Relaxed surfaces of Ca7Rh20B14 (Fmmm)

Miller indices refer to the conventional cell with roughly a = 5.5 Å, b = 9.7 Å, c = 40.4 Å. A slab's termination, or an adsorbate's site, needn't be the most stable one. Unless it was free, the lattice is the bulk crystal's, which may come from another functional.

A (010) slab (28 B, 14 Ca and 40 Rh atoms), relaxed in r2SCAN with the first 41 atoms held:
82
Lattice="5.5346 0 0 2.7673 20.1648 0 0 0 23.1332" pbc="T T F"
Ca 5.535 9.053 6.238
Ca 2.767 11.112 6.238
Rh 2.767 1.464 6.261
Rh 2.767 4.416 6.262
Rh 2.767 7.447 6.253
Rh 5.535 12.718 6.253
Rh 5.535 15.749 6.262
Rh 5.535 18.701 6.261
Ca 0 0 6.463
Ca 5.535 2.966 6.479
Ca 5.535 5.967 6.466
Ca 2.767 14.197 6.466
Ca 2.767 17.199 6.479
B 2.767 5.885 7.648
B 5.535 14.28 7.648
B 2.767 0 7.686
B 2.767 2.932 7.68
B 5.535 17.233 7.68
B 2.767 8.743 7.761
B 5.535 11.421 7.761
Rh 1.384 1.456 8.677
Rh 4.151 1.456 8.677
Rh 1.384 4.369 8.677
Rh 4.151 4.369 8.677
Rh 1.384 7.271 8.677
Rh 4.151 7.271 8.677
Rh 1.384 10.082 8.677
Rh 4.151 10.082 8.677
Rh 4.151 12.894 8.677
Rh 6.918 12.894 8.677
Rh 4.151 15.796 8.677
Rh 6.918 15.796 8.677
Rh 4.151 18.709 8.677
Rh 6.918 18.709 8.677
B 0 0 9.486
B 5.535 2.913 9.489
B 5.535 5.822 9.483
B 5.535 8.734 9.539
B 2.767 11.431 9.539
B 2.767 14.343 9.483
B 2.767 17.252 9.489
Ca 2.767 0 10.976
Ca 2.767 5.917 10.982
Ca 5.535 14.248 10.982
Rh 5.535 1.448 11.093
Ca 2.767 2.944 11.112
Rh 5.535 4.371 11.086
Rh 5.534 7.303 11.107
Ca 2.767 8.971 11.15
Ca 5.535 11.194 11.15
Rh 2.768 12.862 11.107
Rh 2.767 15.794 11.086
Ca 5.535 17.221 11.112
Rh 2.767 18.717 11.093
B 0 0 12.725
B 5.535 2.912 12.686
B 5.535 5.826 12.728
B 5.534 8.785 12.673
B 2.768 11.38 12.673
B 2.767 14.339 12.728
B 2.767 17.253 12.686
Rh 1.389 1.482 13.511
Rh 4.146 1.481 13.51
Rh 1.388 4.343 13.501
Rh 4.147 4.343 13.501
Rh 1.39 7.292 13.51
Rh 4.145 7.291 13.51
Rh 4.157 12.873 13.51
Rh 6.912 12.873 13.51
Rh 4.155 15.822 13.501
Rh 6.914 15.821 13.501
Rh 4.156 18.684 13.51
Rh 6.913 18.683 13.511
Rh 1.384 10.082 13.583
Rh 4.151 10.082 13.584
B 2.767 0 13.675
B 2.767 5.832 13.69
B 5.535 14.333 13.69
B 2.767 2.916 14.04
B 5.535 17.249 14.04
B 2.767 8.696 14.195
B 5.534 11.469 14.195

A (010) slab with H added as an adsorbate (28 B, 14 Ca, 1 H and 40 Rh atoms), relaxed in r2SCAN with the first 41 atoms held:
83
Lattice="5.5346 0 0 2.7673 20.1648 0 0 0 23.1332" pbc="T T F"
B 2.767 8.704 6.471
B 5.535 11.461 6.471
B 2.767 2.916 6.649
B 5.535 17.249 6.649
B 2.767 0 6.811
B 2.767 5.84 6.834
B 5.535 14.325 6.834
Rh 1.387 1.467 7.113
Rh 4.148 1.467 7.113
Rh 1.387 4.352 7.12
Rh 4.148 4.352 7.12
Rh 1.389 7.288 7.126
Rh 4.146 7.288 7.126
Rh 1.384 10.082 7.089
Rh 4.151 10.082 7.089
Rh 4.156 12.877 7.126
Rh 6.913 12.877 7.126
Rh 4.154 15.813 7.12
Rh 6.915 15.813 7.12
Rh 4.154 18.697 7.113
Rh 6.915 18.697 7.113
B 0 0 7.922
B 5.535 2.913 7.937
B 5.535 5.828 7.916
B 2.767 14.337 7.916
B 2.767 17.252 7.937
B 5.535 8.785 7.992
B 2.767 11.38 7.992
Ca 2.767 0 9.539
Rh 5.535 1.453 9.539
Ca 2.767 2.943 9.539
Rh 5.535 4.361 9.539
Ca 2.767 5.91 9.539
Rh 5.535 7.288 9.539
Ca 2.767 8.954 9.539
Ca 5.535 11.211 9.539
Rh 2.767 12.876 9.539
Ca 5.535 14.255 9.539
Rh 2.767 15.804 9.539
Ca 5.535 17.221 9.539
Rh 2.767 18.712 9.539
B 5.526 8.723 11.126
B 2.759 11.439 11.126
B 5.532 0.002 11.188
B 5.531 2.934 11.19
B 5.528 5.826 11.183
B 2.755 14.342 11.179
B 2.76 17.228 11.189
Rh 1.397 1.466 11.921
Rh 4.131 1.465 11.92
Rh 1.401 4.389 11.926
Rh 4.126 4.389 11.925
Rh 1.392 7.285 11.923
Rh 4.134 7.289 11.923
Rh 6.891 12.883 11.898
Rh 4.158 15.767 11.933
Rh 6.886 15.774 11.929
Rh 4.164 18.696 11.918
Rh 6.899 18.702 11.919
Rh 4.135 10.079 11.986
Rh 6.909 10.077 11.978
Rh 4.143 12.879 11.966
B 5.53 11.409 12.845
B 2.764 0.004 12.938
B 2.756 8.747 12.904
B 2.764 2.938 12.952
B 2.761 5.896 12.986
B 5.506 14.278 12.989
B 5.532 17.228 12.955
Ca 5.534 0 14.139
Ca 5.531 2.976 14.134
Ca 5.531 5.983 14.14
Ca 2.762 17.191 14.121
Ca 2.716 14.168 14.179
Rh 2.767 1.467 14.355
Rh 2.764 4.418 14.361
Rh 2.765 7.437 14.383
Ca 5.536 9.07 14.423
Ca 2.757 11.124 14.425
Rh 5.557 12.675 14.363
Rh 5.511 15.762 14.366
Rh 5.531 18.707 14.352
H 6.614 12.376 15.646

A (010) slab with H added as an adsorbate (28 B, 14 Ca, 1 H and 40 Rh atoms), relaxed in r2SCAN with the first 41 atoms held:
83
Lattice="5.5346 0 0 2.7673 20.1648 0 0 0 23.1332" pbc="T T F"
B 2.767 8.704 6.471
B 5.535 11.461 6.471
B 2.767 2.916 6.649
B 5.535 17.249 6.649
B 2.767 0 6.811
B 2.767 5.84 6.834
B 5.535 14.325 6.834
Rh 1.387 1.467 7.113
Rh 4.148 1.467 7.113
Rh 1.387 4.352 7.12
Rh 4.148 4.352 7.12
Rh 1.389 7.288 7.126
Rh 4.146 7.288 7.126
Rh 1.384 10.082 7.089
Rh 4.151 10.082 7.089
Rh 4.156 12.877 7.126
Rh 6.913 12.877 7.126
Rh 4.154 15.813 7.12
Rh 6.915 15.813 7.12
Rh 4.154 18.697 7.113
Rh 6.915 18.697 7.113
B 0 0 7.922
B 5.535 2.913 7.937
B 5.535 5.828 7.916
B 2.767 14.337 7.916
B 2.767 17.252 7.937
B 5.535 8.785 7.992
B 2.767 11.38 7.992
Ca 2.767 0 9.539
Rh 5.535 1.453 9.539
Ca 2.767 2.943 9.539
Rh 5.535 4.361 9.539
Ca 2.767 5.91 9.539
Rh 5.535 7.288 9.539
Ca 2.767 8.954 9.539
Ca 5.535 11.211 9.539
Rh 2.767 12.876 9.539
Ca 5.535 14.255 9.539
Rh 2.767 15.804 9.539
Ca 5.535 17.221 9.539
Rh 2.767 18.712 9.539
B 5.535 8.732 11.124
B 2.768 11.433 11.124
B 0.002 0 11.202
B 5.538 2.938 11.183
B 5.537 5.827 11.182
B 2.77 14.338 11.182
B 2.771 17.227 11.183
Rh 1.401 1.477 11.918
Rh 4.135 1.477 11.928
Rh 1.407 4.389 11.927
Rh 4.132 4.39 11.925
Rh 1.398 7.292 11.921
Rh 4.14 7.29 11.921
Rh 4.165 12.873 11.921
Rh 6.907 12.874 11.921
Rh 4.174 15.775 11.927
Rh 6.899 15.775 11.925
Rh 4.169 18.687 11.918
Rh 6.903 18.688 11.928
Rh 1.384 10.083 11.987
Rh 4.152 10.082 11.987
B 2.782 0 12.871
B 2.768 8.754 12.897
B 5.535 11.411 12.897
B 2.772 2.937 12.971
B 2.768 5.895 12.984
B 5.536 14.269 12.984
B 5.539 17.227 12.971
Ca 5.53 2.968 14.119
Ca 5.54 5.977 14.127
Ca 2.773 14.187 14.127
Ca 2.763 17.197 14.119
Ca 0.022 0 14.173
Rh 2.757 1.375 14.358
Rh 2.775 4.425 14.365
Rh 2.768 7.437 14.375
Ca 5.531 9.052 14.43
Ca 2.764 11.112 14.43
Rh 5.535 12.728 14.375
Rh 5.542 15.739 14.365
Rh 5.524 18.79 14.358
H 2.307 0 15.521

A (010) slab with S added as an adsorbate (28 B, 14 Ca, 40 Rh and 1 S atoms), relaxed in r2SCAN with the first 41 atoms held:
83
Lattice="5.5346 0 0 2.7673 20.1648 0 0 0 23.1332" pbc="T T F"
B 2.767 8.704 6.471
B 5.535 11.461 6.471
B 2.767 2.916 6.649
B 5.535 17.249 6.649
B 2.767 0 6.811
B 2.767 5.84 6.834
B 5.535 14.325 6.834
Rh 1.387 1.467 7.113
Rh 4.148 1.467 7.113
Rh 1.387 4.352 7.12
Rh 4.148 4.352 7.12
Rh 1.389 7.288 7.126
Rh 4.146 7.288 7.126
Rh 1.384 10.082 7.089
Rh 4.151 10.082 7.089
Rh 4.156 12.877 7.126
Rh 6.913 12.877 7.126
Rh 4.154 15.813 7.12
Rh 6.915 15.813 7.12
Rh 4.154 18.697 7.113
Rh 6.915 18.697 7.113
B 0 0 7.922
B 5.535 2.913 7.937
B 5.535 5.828 7.916
B 2.767 14.337 7.916
B 2.767 17.252 7.937
B 5.535 8.785 7.992
B 2.767 11.38 7.992
Ca 2.767 0 9.539
Rh 5.535 1.453 9.539
Ca 2.767 2.943 9.539
Rh 5.535 4.361 9.539
Ca 2.767 5.91 9.539
Rh 5.535 7.288 9.539
Ca 2.767 8.954 9.539
Ca 5.535 11.211 9.539
Rh 2.767 12.876 9.539
Ca 5.535 14.255 9.539
Rh 2.767 15.804 9.539
Ca 5.535 17.221 9.539
Rh 2.767 18.712 9.539
B 5.535 8.737 11.116
B 2.767 11.41 11.141
B 5.535 0.015 11.193
B 5.535 2.948 11.197
B 5.535 5.819 11.169
B 2.767 14.322 11.195
B 2.767 17.243 11.187
Rh 1.401 1.483 11.922
Rh 4.134 1.483 11.922
Rh 1.406 4.408 11.926
Rh 4.128 4.408 11.926
Rh 1.41 7.279 11.88
Rh 4.124 7.279 11.88
Rh 4.167 12.869 11.925
Rh 6.902 12.869 11.925
Rh 4.17 15.782 11.919
Rh 6.899 15.782 11.919
Rh 4.168 18.712 11.921
Rh 6.901 18.712 11.921
Rh 4.174 10.077 12.009
Rh 6.896 10.077 12.009
B 2.767 8.746 12.743
B 5.535 17.234 12.946
B 2.767 0.017 12.95
B 2.767 2.977 12.975
B 2.767 5.929 12.987
B 5.535 11.372 13
B 5.535 14.283 12.955
Ca 5.535 0.054 14.129
Ca 5.535 3.084 14.141
Ca 5.535 6.238 14.099
Ca 2.767 14.197 14.134
Ca 2.767 17.215 14.127
Rh 2.767 7.639 14.343
Rh 5.535 15.749 14.349
Rh 2.767 1.496 14.354
Rh 2.767 4.473 14.366
Ca 2.767 11.121 14.356
Rh 5.535 12.783 14.391
Rh 5.535 18.706 14.352
Ca 5.535 9.492 15.412
S 2.767 9.109 16.187

A (010) slab with S added as an adsorbate (28 B, 14 Ca, 40 Rh and 1 S atoms), relaxed in r2SCAN with the first 41 atoms held:
83
Lattice="5.5346 0 0 2.7673 20.1648 0 0 0 23.1332" pbc="T T F"
B 2.767 8.704 6.471
B 5.535 11.461 6.471
B 2.767 2.916 6.649
B 5.535 17.249 6.649
B 2.767 0 6.811
B 2.767 5.84 6.834
B 5.535 14.325 6.834
Rh 1.387 1.467 7.113
Rh 4.148 1.467 7.113
Rh 1.387 4.352 7.12
Rh 4.148 4.352 7.12
Rh 1.389 7.288 7.126
Rh 4.146 7.288 7.126
Rh 1.384 10.082 7.089
Rh 4.151 10.082 7.089
Rh 4.156 12.877 7.126
Rh 6.913 12.877 7.126
Rh 4.154 15.813 7.12
Rh 6.915 15.813 7.12
Rh 4.154 18.697 7.113
Rh 6.915 18.697 7.113
B 0 0 7.922
B 5.535 2.913 7.937
B 5.535 5.828 7.916
B 2.767 14.337 7.916
B 2.767 17.252 7.937
B 5.535 8.785 7.992
B 2.767 11.38 7.992
Ca 2.767 0 9.539
Rh 5.535 1.453 9.539
Ca 2.767 2.943 9.539
Rh 5.535 4.361 9.539
Ca 2.767 5.91 9.539
Rh 5.535 7.288 9.539
Ca 2.767 8.954 9.539
Ca 5.535 11.211 9.539
Rh 2.767 12.876 9.539
Ca 5.535 14.255 9.539
Rh 2.767 15.804 9.539
Ca 5.535 17.221 9.539
Rh 2.767 18.712 9.539
B 5.535 8.76 11.089
B 2.767 11.447 11.125
B 5.535 2.907 11.171
B 5.535 5.823 11.183
B 2.767 14.338 11.182
B 2.767 17.231 11.188
B 2.767 20.16 11.188
Rh 1.4 1.461 11.926
Rh 4.135 1.461 11.926
Rh 1.402 4.373 11.93
Rh 4.132 4.373 11.93
Rh 1.388 7.309 11.94
Rh 4.146 7.309 11.94
Rh 4.163 12.882 11.92
Rh 6.906 12.882 11.92
Rh 4.172 15.776 11.923
Rh 6.897 15.776 11.923
Rh 4.168 18.697 11.92
Rh 6.902 18.697 11.92
Rh 4.152 10.095 11.978
Rh 6.917 10.095 11.978
B 2.767 5.87 12.8
B 2.767 8.779 12.898
B 5.535 11.417 12.908
B 5.535 17.221 12.948
B 5.535 20.154 12.942
B 2.767 2.905 12.983
B 5.535 14.272 12.982
Ca 5.535 2.963 14.129
Ca 2.767 14.194 14.133
Ca 2.767 17.189 14.128
Ca 2.767 20.151 14.138
Ca 5.535 5.951 14.225
Rh 2.767 4.537 14.336
Rh 2.767 7.293 14.344
Ca 5.535 9.022 14.342
Rh 2.767 1.431 14.37
Ca 2.767 11.131 14.418
Rh 5.535 12.74 14.38
Rh 5.535 15.745 14.359
Rh 5.535 18.689 14.355
S 2.767 5.906 16.171

A (010) slab (28 B, 14 Ca and 40 Rh atoms), relaxed in r2SCAN with the first 41 atoms held:
82
Lattice="5.5346 0 0 2.7673 20.1648 0 0 0 23.1332" pbc="T T F"
B 2.767 8.704 6.471
B 5.535 11.461 6.471
B 2.767 2.916 6.649
B 5.535 17.249 6.649
B 2.767 0 6.811
B 2.767 5.84 6.834
B 5.535 14.325 6.834
Rh 1.387 1.467 7.113
Rh 4.148 1.467 7.113
Rh 1.387 4.352 7.12
Rh 4.148 4.352 7.12
Rh 1.389 7.288 7.126
Rh 4.146 7.288 7.126
Rh 1.384 10.082 7.089
Rh 4.151 10.082 7.089
Rh 4.156 12.877 7.126
Rh 6.913 12.877 7.126
Rh 4.154 15.813 7.12
Rh 6.915 15.813 7.12
Rh 4.154 18.697 7.113
Rh 6.915 18.697 7.113
B 0 0 7.922
B 5.535 2.913 7.937
B 5.535 5.828 7.916
B 2.767 14.337 7.916
B 2.767 17.252 7.937
B 5.535 8.785 7.992
B 2.767 11.38 7.992
Ca 2.767 0 9.539
Rh 5.535 1.453 9.539
Ca 2.767 2.943 9.539
Rh 5.535 4.361 9.539
Ca 2.767 5.91 9.539
Rh 5.535 7.288 9.539
Ca 2.767 8.954 9.539
Ca 5.535 11.211 9.539
Rh 2.767 12.876 9.539
Ca 5.535 14.255 9.539
Rh 2.767 15.804 9.539
Ca 5.535 17.221 9.539
Rh 2.767 18.712 9.539
B 5.535 8.733 11.127
B 2.767 11.436 11.127
B 0 0 11.188
B 5.535 2.933 11.189
B 5.535 5.828 11.182
B 2.767 14.339 11.182
B 2.767 17.233 11.189
Rh 1.4 1.466 11.92
Rh 4.134 1.466 11.92
Rh 1.404 4.39 11.924
Rh 4.13 4.39 11.924
Rh 1.396 7.289 11.922
Rh 4.139 7.289 11.922
Rh 4.164 12.877 11.921
Rh 6.906 12.877 11.921
Rh 4.172 15.777 11.924
Rh 6.898 15.777 11.924
Rh 4.167 18.7 11.921
Rh 6.902 18.7 11.921
Rh 1.384 10.084 11.988
Rh 4.151 10.084 11.988
B 2.767 0.001 12.942
B 2.767 8.75 12.896
B 5.535 11.415 12.899
B 2.767 2.938 12.952
B 2.767 5.897 12.982
B 5.535 14.271 12.982
B 5.535 17.229 12.954
Ca 0 0.002 14.138
Ca 5.535 2.974 14.131
Ca 5.535 5.978 14.133
Ca 2.767 14.189 14.132
Ca 2.767 17.194 14.132
Rh 2.767 1.466 14.355
Rh 2.767 4.419 14.359
Rh 2.767 7.436 14.377
Ca 5.535 9.058 14.43
Ca 2.767 11.112 14.431
Rh 5.535 12.732 14.378
Rh 5.535 15.748 14.36
Rh 5.535 18.702 14.356

A (013) slab (28 B, 14 Ca and 40 Rh atoms), relaxed in r2SCAN:
82
Lattice="5.5346 0 0 0 24.8384 0 0 0 23.3567" pbc="T T F"
Ca 0 6.007 7.654
B 2.767 2.288 8.06
Ca 0 20.918 8.254
B 0 24.081 8.271
Rh 1.377 0.811 8.385
Rh 4.158 0.811 8.385
B 0 9.695 8.502
Rh 2.767 4.192 8.615
Rh 1.403 8.125 8.815
Rh 4.131 8.125 8.815
B 2.767 6.461 8.87
B 2.767 17.195 8.926
Rh 0 11.694 8.964
Rh 1.4 15.582 9.197
Rh 4.135 15.582 9.197
Ca 2.767 11.069 9.291
Rh 2.767 19.198 9.298
B 0 13.997 9.354
B 2.767 21.42 9.462
Rh 1.401 23.119 9.468
Rh 4.134 23.119 9.468
Ca 0 3.262 9.554
B 2.767 24.741 9.56
Ca 0 18.214 10.134
B 0 7.421 10.162
Rh 2.767 1.944 10.428
Rh 1.387 5.745 10.417
Rh 4.148 5.745 10.417
B 2.767 14.916 10.553
B 2.767 4.096 10.693
Rh 0 9.563 10.664
Rh 1.384 13.258 10.786
Rh 4.151 13.258 10.786
B 0 22.517 10.899
B 0 11.65 11.006
Rh 2.767 17.04 11.082
Rh 1.378 20.823 11.063
Rh 4.156 20.823 11.063
Ca 0 0.599 11.152
B 2.767 19.162 11.354
Ca 2.767 8.555 11.451
Ca 0 15.718 11.906
B 0 5.112 12.003
Ca 2.767 23.674 12.205
Rh 1.389 3.45 12.294
Rh 4.146 3.45 12.294
Rh 0 7.233 12.275
B 2.767 12.624 12.351
B 2.767 1.756 12.457
Rh 1.384 11.015 12.571
Rh 4.151 11.015 12.571
Rh 2.767 14.71 12.692
B 0 20.178 12.664
B 0 9.357 12.804
Rh 1.381 18.528 12.94
Rh 4.154 18.528 12.94
Rh 0 22.33 12.928
Ca 2.767 6.059 13.223
B 2.767 16.853 13.195
Ca 2.767 21.011 13.803
B 0 24.371 13.796
Rh 1.366 1.154 13.889
Rh 4.168 1.154 13.889
B 0 2.853 13.895
B 2.767 10.276 14.002
Rh 0 5.075 14.058
Ca 0 13.204 14.065
Rh 1.368 8.691 14.16
Rh 4.167 8.691 14.16
B 0 7.078 14.431
Rh 2.767 12.579 14.392
Rh 1.364 16.148 14.541
Rh 4.171 16.148 14.541
B 0 17.812 14.487
Rh 0 20.081 14.742
B 2.767 14.579 14.855
Rh 1.391 23.463 14.972
Rh 4.144 23.463 14.972
B 2.767 0.192 15.086
Ca 2.767 3.356 15.102
B 0 21.986 15.297
Ca 2.767 18.266 15.702

A (013) slab with H added as an adsorbate (28 B, 14 Ca, 1 H and 40 Rh atoms), relaxed in r2SCAN with the first 49 atoms held:
83
Lattice="5.5346 0 0 0 24.8384 0 0 0 23.3567" pbc="T T F"
Ca 0 6.007 6.404
B 2.767 2.288 6.81
Ca 0 20.918 7.004
B 0 24.081 7.021
Rh 1.377 0.811 7.135
Rh 4.158 0.811 7.135
B 0 9.695 7.252
Rh 2.767 4.192 7.365
B 2.767 6.461 7.62
Rh 1.403 8.125 7.565
Rh 4.131 8.125 7.565
Rh 0 11.694 7.714
B 2.767 17.195 7.676
Rh 1.4 15.582 7.947
Rh 4.135 15.582 7.947
Ca 2.767 11.069 8.041
Rh 2.767 19.198 8.048
B 0 13.997 8.104
B 2.767 21.42 8.212
Rh 1.401 23.119 8.218
Rh 4.134 23.119 8.218
Ca 0 3.262 8.304
B 2.767 24.741 8.31
B 0 7.421 8.912
Ca 0 18.214 8.884
Rh 2.767 1.944 9.178
Rh 1.387 5.745 9.167
Rh 4.148 5.745 9.167
B 2.767 14.916 9.303
B 2.767 4.096 9.443
Rh 0 9.563 9.414
Rh 1.384 13.258 9.536
Rh 4.151 13.258 9.536
B 0 22.517 9.649
B 0 11.65 9.756
Rh 2.767 17.04 9.832
Rh 1.378 20.823 9.813
Rh 4.156 20.823 9.813
Ca 0 0.599 9.902
B 2.767 19.162 10.104
Ca 2.767 8.555 10.201
Ca 0 15.718 10.656
B 0 5.112 10.753
Rh 1.389 3.45 11.044
Rh 4.146 3.45 11.044
Rh 0 7.233 11.025
Ca 2.767 23.674 10.955
B 2.767 12.624 11.101
B 2.767 1.756 11.207
Rh 1.385 11.01 11.309
Rh 4.149 11.01 11.309
B 0 20.188 11.413
Rh 2.767 14.729 11.46
B 0 9.361 11.558
Rh 1.383 18.518 11.694
Rh 4.152 18.518 11.694
Rh 0 22.335 11.682
B 2.767 16.856 11.931
Ca 2.767 6.061 11.972
B 0 24.372 12.548
Rh 1.367 1.156 12.64
Rh 4.168 1.156 12.64
B 0 2.853 12.641
Ca 2.767 21.008 12.553
Rh 0 5.076 12.808
B 2.767 10.279 12.755
Rh 1.369 8.693 12.91
Rh 4.166 8.693 12.91
Ca 0 13.225 12.862
Rh 2.767 12.563 13.13
B 0 7.08 13.177
B 0 17.845 13.208
Rh 1.339 16.158 13.325
Rh 4.196 16.158 13.325
Rh 0 20.095 13.482
B 2.767 14.562 13.597
Rh 1.394 23.467 13.725
Rh 4.141 23.467 13.725
B 2.767 0.201 13.842
Ca 2.767 3.357 13.852
B 0 21.999 14.047
H 0 15.278 14.181
Ca 2.767 18.262 14.455

A (013) slab with H added as an adsorbate (28 B, 14 Ca, 1 H and 40 Rh atoms), relaxed in r2SCAN with the first 49 atoms held:
83
Lattice="5.5346 0 0 0 24.8384 0 0 0 23.3567" pbc="T T F"
Ca 0 6.007 6.404
B 2.767 2.288 6.81
Ca 0 20.918 7.004
B 0 24.081 7.021
Rh 1.377 0.811 7.135
Rh 4.158 0.811 7.135
B 0 9.695 7.252
Rh 2.767 4.192 7.365
B 2.767 6.461 7.62
Rh 1.403 8.125 7.565
Rh 4.131 8.125 7.565
Rh 0 11.694 7.714
B 2.767 17.195 7.676
Rh 1.4 15.582 7.947
Rh 4.135 15.582 7.947
Ca 2.767 11.069 8.041
Rh 2.767 19.198 8.048
B 0 13.997 8.104
B 2.767 21.42 8.212
Rh 1.401 23.119 8.218
Rh 4.134 23.119 8.218
Ca 0 3.262 8.304
B 2.767 24.741 8.31
B 0 7.421 8.912
Ca 0 18.214 8.884
Rh 2.767 1.944 9.178
Rh 1.387 5.745 9.167
Rh 4.148 5.745 9.167
B 2.767 14.916 9.303
B 2.767 4.096 9.443
Rh 0 9.563 9.414
Rh 1.384 13.258 9.536
Rh 4.151 13.258 9.536
B 0 22.517 9.649
B 0 11.65 9.756
Rh 2.767 17.04 9.832
Rh 1.378 20.823 9.813
Rh 4.156 20.823 9.813
Ca 0 0.599 9.902
B 2.767 19.162 10.104
Ca 2.767 8.555 10.201
Ca 0 15.718 10.656
B 0 5.112 10.753
Rh 1.389 3.45 11.044
Rh 4.146 3.45 11.044
Rh 0 7.233 11.025
Ca 2.767 23.674 10.955
B 2.767 12.624 11.101
B 2.767 1.756 11.207
Rh 1.384 11.026 11.315
Rh 4.15 11.026 11.315
Rh 2.767 14.71 11.442
B 0 20.178 11.409
B 0 9.363 11.549
Rh 1.38 18.526 11.689
Rh 4.154 18.526 11.689
Rh 0 22.335 11.681
B 2.767 16.853 11.946
Ca 2.767 6.067 11.999
B 0 2.807 12.542
Rh 1.375 1.159 12.644
Rh 4.16 1.159 12.644
Ca 2.767 21.012 12.555
B 0 24.379 12.554
B 2.767 10.269 12.744
Ca 0 13.206 12.819
Rh 0 5.091 12.905
Rh 1.358 8.708 12.903
Rh 4.176 8.708 12.903
Rh 2.767 12.581 13.145
B 0 7.069 13.215
B 0 17.812 13.237
Rh 1.363 16.145 13.291
Rh 4.172 16.145 13.291
Rh 0 20.082 13.486
B 2.767 14.579 13.605
Rh 1.391 23.469 13.726
Rh 4.144 23.469 13.726
B 2.767 0.199 13.852
Ca 2.767 3.416 13.903
B 0 21.987 14.035
H 0 4.415 14.43
Ca 2.767 18.26 14.452

A (013) slab with H added as an adsorbate (28 B, 14 Ca, 1 H and 40 Rh atoms), relaxed in r2SCAN with the first 49 atoms held:
83
Lattice="5.5346 0 0 0 24.8384 0 0 0 23.3567" pbc="T T F"
Ca 0 6.007 6.404
B 2.767 2.288 6.81
Ca 0 20.918 7.004
B 0 24.081 7.021
Rh 1.377 0.811 7.135
Rh 4.158 0.811 7.135
B 0 9.695 7.252
Rh 2.767 4.192 7.365
B 2.767 6.461 7.62
Rh 1.403 8.125 7.565
Rh 4.131 8.125 7.565
Rh 0 11.694 7.714
B 2.767 17.195 7.676
Rh 1.4 15.582 7.947
Rh 4.135 15.582 7.947
Ca 2.767 11.069 8.041
Rh 2.767 19.198 8.048
B 0 13.997 8.104
B 2.767 21.42 8.212
Rh 1.401 23.119 8.218
Rh 4.134 23.119 8.218
Ca 0 3.262 8.304
B 2.767 24.741 8.31
B 0 7.421 8.912
Ca 0 18.214 8.884
Rh 2.767 1.944 9.178
Rh 1.387 5.745 9.167
Rh 4.148 5.745 9.167
B 2.767 14.916 9.303
B 2.767 4.096 9.443
Rh 0 9.563 9.414
Rh 1.384 13.258 9.536
Rh 4.151 13.258 9.536
B 0 22.517 9.649
B 0 11.65 9.756
Rh 2.767 17.04 9.832
Rh 1.378 20.823 9.813
Rh 4.156 20.823 9.813
Ca 0 0.599 9.902
B 2.767 19.162 10.104
Ca 2.767 8.555 10.201
Ca 0 15.718 10.656
B 0 5.112 10.753
Rh 1.389 3.45 11.044
Rh 4.146 3.45 11.044
Rh 0 7.233 11.025
Ca 2.767 23.674 10.955
B 2.767 12.624 11.101
B 2.767 1.756 11.207
Rh 1.378 11.032 11.328
Rh 4.156 11.031 11.327
Rh 2.768 14.712 11.44
B 5.534 20.175 11.408
B 0 9.367 11.51
Rh 1.38 18.527 11.69
Rh 4.153 18.525 11.689
Rh 0 22.332 11.68
B 2.765 16.854 11.946
Ca 2.767 6.046 11.989
B 0 24.366 12.548
Rh 1.367 1.151 12.637
Rh 4.167 1.151 12.637
B 0 2.841 12.638
Ca 2.766 21.01 12.553
B 2.765 10.261 12.712
Rh 0 5.055 12.799
Ca 0.003 13.214 12.831
Rh 1.341 8.706 12.949
Rh 4.193 8.706 12.948
Rh 2.771 12.591 13.142
B 5.528 7.03 13.219
B 5.533 17.812 13.237
Rh 1.362 16.147 13.291
Rh 4.169 16.148 13.291
H 2.767 7.8 13.484
Rh 5.534 20.081 13.487
B 2.764 14.579 13.606
Rh 1.391 23.461 13.724
Rh 4.143 23.461 13.724
B 2.767 0.189 13.835
Ca 2.767 3.343 13.864
B 0 21.981 14.045
Ca 2.767 18.264 14.453

A (013) slab with S added as an adsorbate (28 B, 14 Ca, 40 Rh and 1 S atoms), relaxed in r2SCAN with the first 49 atoms held:
83
Lattice="5.5346 0 0 0 24.8384 0 0 0 23.3567" pbc="T T F"
Ca 0 6.007 6.404
B 2.767 2.288 6.81
Ca 0 20.918 7.004
B 0 24.081 7.021
Rh 1.377 0.811 7.135
Rh 4.158 0.811 7.135
B 0 9.695 7.252
Rh 2.767 4.192 7.365
B 2.767 6.461 7.62
Rh 1.403 8.125 7.565
Rh 4.131 8.125 7.565
Rh 0 11.694 7.714
B 2.767 17.195 7.676
Rh 1.4 15.582 7.947
Rh 4.135 15.582 7.947
Ca 2.767 11.069 8.041
Rh 2.767 19.198 8.048
B 0 13.997 8.104
B 2.767 21.42 8.212
Rh 1.401 23.119 8.218
Rh 4.134 23.119 8.218
Ca 0 3.262 8.304
B 2.767 24.741 8.31
B 0 7.421 8.912
Ca 0 18.214 8.884
Rh 2.767 1.944 9.178
Rh 1.387 5.745 9.167
Rh 4.148 5.745 9.167
B 2.767 14.916 9.303
B 2.767 4.096 9.443
Rh 0 9.563 9.414
Rh 1.384 13.258 9.536
Rh 4.151 13.258 9.536
B 0 22.517 9.649
B 0 11.65 9.756
Rh 2.767 17.04 9.832
Rh 1.378 20.823 9.813
Rh 4.156 20.823 9.813
Ca 0 0.599 9.902
B 2.767 19.162 10.104
Ca 2.767 8.555 10.201
Ca 0 15.718 10.656
B 0 5.112 10.753
Rh 1.389 3.45 11.044
Rh 4.146 3.45 11.044
Rh 0 7.233 11.025
Ca 2.767 23.674 10.955
B 2.767 12.624 11.101
B 2.767 1.756 11.207
Rh 1.385 10.994 11.319
Rh 4.151 11.039 11.316
Rh 2.767 14.712 11.44
B 5.534 20.181 11.412
B 0.011 9.371 11.564
Rh 1.38 18.527 11.692
Rh 4.154 18.528 11.689
Rh 5.531 22.335 11.682
Ca 2.837 6.062 11.941
B 2.766 16.853 11.946
Rh 1.357 1.158 12.64
B 5.518 2.837 12.648
Ca 2.762 21.012 12.554
B 5.515 24.384 12.556
Rh 4.149 1.17 12.654
B 2.756 10.254 12.743
Rh 0.016 4.998 12.817
Ca 0.001 13.201 12.81
Rh 1.438 8.666 12.905
Rh 4.184 8.693 12.873
Rh 2.763 12.586 13.144
B 5.534 17.814 13.238
B 5.35 7.066 13.328
Rh 1.364 16.146 13.29
Rh 4.172 16.147 13.287
Rh 5.532 20.084 13.489
B 2.767 14.583 13.605
Rh 1.376 23.473 13.728
Rh 4.127 23.469 13.724
B 2.752 0.204 13.845
Ca 2.632 3.456 13.855
B 5.519 21.99 14.039
S 1.316 6.573 14.313
Ca 2.769 18.262 14.453
